Relaxed surfaces of Al2GaTe3 (Cmc21)

Miller indices refer to the conventional cell with roughly a = 4.1 Å, b = 23.9 Å, c = 15.6 Å. A slab's termination, or an adsorbate's site, needn't be the most stable one. Unless it was free, the lattice is the bulk crystal's, which may come from another functional.

A (001) slab (8 Al, 4 Ga and 12 Te atoms), relaxed in r2SCAN+D4 with the first 10 atoms held:
24
Lattice="4.0865 0 0 2.0433 11.9374 0 0 0 27.5286" pbc="T T F"
Ga 2.043 7.134 10.88
Al 4.087 10.286 11.321
Te 4.087 5.592 11.722
Te 2.043 0.94 11.833
Te 2.043 9.186 12.604
Te 2.043 3.666 14.925
Te 4.087 7.363 15.715
Te 4.087 0.067 15.807
Al 4.087 4.766 16.208
Ga 2.043 1.612 16.65
Te 4.087 8.274 7.131
Te 2.043 4.563 7.912
Te 2.043 11.872 8.025
Al 2.043 7.161 8.411
Ga 4.087 10.329 8.859
Al 4.087 3.993 9.569
Al 4.087 1.521 10.182
Al 2.043 7.938 17.366
Al 2.043 10.412 17.966
Ga 4.087 4.808 18.672
Al 2.043 1.641 19.119
Te 2.043 6.346 19.517
Te 4.087 10.982 19.623
Te 4.087 2.752 20.399

A (130) slab (32 Al, 16 Ga and 48 Te atoms), relaxed in r2SCAN+D4:
96
Lattice="13.4192 0 0 0 15.5894 0 0 0 28.862" pbc="T T F"
Te 7.807 9.965 6.498
Te 3.6 8.962 6.629
Te 12.844 9.775 7.056
Ga 5.394 10.677 7.129
Te 1.02 5.708 7.796
Te 10.212 6.708 7.949
Al 9.092 11.55 8.003
Al 1.747 9.969 8.109
Ga 12.023 5.005 8.438
Te 6.001 5.992 8.433
Al 11.519 11.186 8.749
Ga 1.757 12.346 8.858
Al 5.458 12.374 8.86
Te 7.793 13.555 9.227
Al 2.302 4.1 9.288
Al 8.35 5.623 9.365
Te 3.614 14.201 9.432
Te 12.853 13.404 9.563
Al 4.727 4.447 10.05
Ga 8.361 3.248 10.102
Al 12.08 3.276 10.142
Te 0.994 2.09 10.49
Te 5.744 10.196 10.524
Te 10.244 1.439 10.715
Te 1.783 8.989 10.701
Te 6.047 2.209 10.851
Te 10.959 9.69 10.967
Al 7.335 12.09 11.492
Te 12.378 5.418 11.845
Ga 3.465 10.72 11.838
Al 3.476 13.187 11.897
Te 8.407 6.535 11.984
Al 13.29 10.183 12.088
Ga 13.225 12.665 12.172
Te 4.167 5.903 12.289
Al 9.545 11.356 12.525
Al 0.552 3.512 12.788
Te 5.826 13.746 12.979
Te 1.547 14.486 13.129
Al 10.114 2.398 13.204
Ga 10.112 4.861 13.165
Te 10.918 13.555 13.226
Al 6.497 5.39 13.401
Ga 6.429 2.911 13.482
Al 2.754 4.235 13.843
Te 12.468 1.861 14.284
Te 4.048 9.829 14.317
Te 8.184 1.094 14.433
Te 13.407 8.889 14.429
Te 4.123 2.034 14.545
Te 9.123 9.656 14.578
Al 5.417 12.029 15.019
Ga 1.742 10.705 15.38
Al 1.674 13.185 15.461
Te 10.673 5.76 15.636
Te 6.624 6.691 15.733
Al 11.477 10.193 15.658
Ga 11.478 12.655 15.697
Te 2.346 5.951 15.883
Al 7.619 11.307 16.074
Al 12.045 3.562 16.337
Te 4.005 13.698 16.573
Ga 8.365 4.87 16.69
Al 8.301 2.388 16.774
Te 13.184 14.33 16.878
Ga 4.707 2.925 17.024
Al 4.695 5.392 16.965
Te 9.212 13.213 17.017
Al 0.836 4.295 17.37
Te 10.631 1.896 17.895
Te 2.125 10.004 18.011
Te 11.346 9.234 18.147
Te 6.389 1.194 18.161
Te 2.427 2.401 18.338
Te 7.177 9.884 18.372
Al 9.511 11.07 18.72
Ga 13.229 11.042 18.76
Al 3.444 12.242 18.812
Te 8.737 5.61 19.299
Te 4.558 6.407 19.43
Al 13.24 13.417 19.497
Te 0.379 5.76 19.636
Al 5.869 11.895 19.574
Al 2.714 4.58 20.002
Ga 6.414 4.552 20.004
Al 10.072 3.392 20.113
Ga 9.568 12.8 20.424
Te 2.17 13.786 20.429
Al 6.425 2.175 20.753
Al 12.499 3.755 20.859
Te 11.379 14.503 20.913
Te 7.151 13.503 21.066
Ga 2.778 2.883 21.734
Te 8.746 1.981 21.806
Te 4.572 1.168 22.234
Te 0.365 2.17 22.364

A (023) slab (24 Al, 12 Ga and 36 Te atoms), relaxed in r2SCAN+D4 with the first 40 atoms held:
72
Lattice="4.0865 0 0 2.0433 39.0582 0 0 0 30.6907" pbc="T T F"
Te 2.043 22.191 11.895
Ga 2.043 35.277 12.317
Al 4.087 38.678 12.37
Al 2.043 15.126 12.528
Te 2.043 3.965 12.562
Te 4.087 25.897 12.646
Al 4.087 18.489 12.745
Te 2.043 32.707 13.079
Te 4.087 7.617 13.189
Al 4.087 21.001 13.176
Te 4.087 13.605 13.265
Al 2.043 24.376 13.383
Te 4.087 36.354 13.705
Al 2.043 1.646 13.915
Ga 4.087 5.046 13.952
Te 2.043 17.297 14.031
Al 2.043 8.114 14.806
Te 2.043 28.845 14.891
Ga 4.087 27.091 15.047
Te 2.043 10.692 15.39
Ga 2.043 23.357 15.629
Te 4.087 1.517 15.664
Te 4.087 21.607 15.787
Al 4.087 4.097 16.229
Te 4.087 33.136 16.659
Ga 2.043 7.164 17.082
Al 4.087 10.565 17.135
Te 4.087 14.91 17.327
Al 4.087 26.071 17.293
Te 2.043 36.842 17.41
Al 2.043 29.435 17.51
Te 2.043 4.594 17.844
Al 2.043 31.946 17.941
Te 2.043 18.562 17.954
Te 2.043 24.55 18.029
Al 4.087 35.321 18.148
Te 4.087 8.241 18.47
Al 4.087 12.592 18.679
Ga 2.043 15.991 18.716
Te 4.087 28.243 18.796
Te 4.087 11.254 7.093
Te 2.043 32.127 7.797
Te 2.043 14.982 7.867
Al 2.043 10.096 8.414
Te 4.087 35.747 8.42
Al 4.087 13.443 8.596
Al 2.043 29.797 9.163
Ga 4.087 33.179 9.195
Al 2.043 36.245 10.043
Te 4.087 17.907 10.134
Ga 2.043 16.156 10.285
Te 2.043 38.825 10.624
Ga 4.087 12.446 10.853
Te 4.087 29.623 10.912
Te 2.043 10.706 11.044
Al 4.087 32.214 11.461
Te 2.043 0.713 19.571
Al 4.087 19.054 19.578
Ga 2.043 38.034 19.801
Te 4.087 21.639 20.164
Te 2.043 12.443 20.423
Ga 4.087 34.298 20.392
Te 2.043 32.548 20.554
Al 2.043 15.025 20.992
Ga 4.087 18.085 21.844
Al 2.043 21.46 21.911
Al 2.043 37.048 22.061
Al 2.043 1.343 22.201
Te 4.087 15.516 22.615
Te 4.087 35.509 22.794
Te 2.043 19.118 23.255
Te 4.087 0.195 23.538

A (011) slab (16 Al, 8 Ga and 24 Te atoms), relaxed in r2SCAN+D4 with the first 16 atoms held:
48
Lattice="4.0865 0 0 0 28.5138 0 0 0 27.5383" pbc="T T F"
Te 0 25.084 11.255
Al 0 10.397 11.563
Ga 0 21.323 12.333
Te 0 18.662 12.655
Al 2.043 24.667 12.954
Te 2.043 7.265 13.47
Ga 0 9.017 13.607
Ga 2.043 12.796 13.657
Te 0 14.551 13.796
Te 2.043 0.406 13.869
Te 2.043 22.153 13.882
Al 2.043 26.408 14.815
Te 0 3.902 15.098
Ga 0 1.239 15.42
Al 2.043 11.415 15.7
Te 0 9.793 16.173
Te 2.043 4.802 7.286
Te 0 18.966 7.357
Ga 0 3.085 7.6
Al 0 16.447 8.314
Te 2.043 22.437 8.561
Ga 2.043 19.785 8.908
Al 0 1.126 9.141
Te 2.043 28.125 9.259
Te 0 8.484 9.72
Al 2.043 4.703 9.998
Te 2.043 15.983 10.007
Al 0 22.646 10.249
Al 2.043 7.114 10.809
Te 0 3.207 10.912
Al 2.043 18.451 10.979
Te 2.043 12.016 11.084
Te 2.043 18.552 16.375
Al 0 14.673 16.46
Te 0 25.987 16.512
Al 2.043 4.114 16.779
Al 0 17.069 17.298
Al 0 28.431 17.505
Te 2.043 13.308 17.553
Te 2.043 6.569 17.783
Te 0 22.149 17.993
Al 2.043 20.639 18.127
Ga 2.043 2.781 18.853
Te 2.043 0.126 19.19
Al 0 6.108 19.48
Ga 2.043 18.692 19.682
Te 0 16.975 20.007
Te 0 3.576 20.412
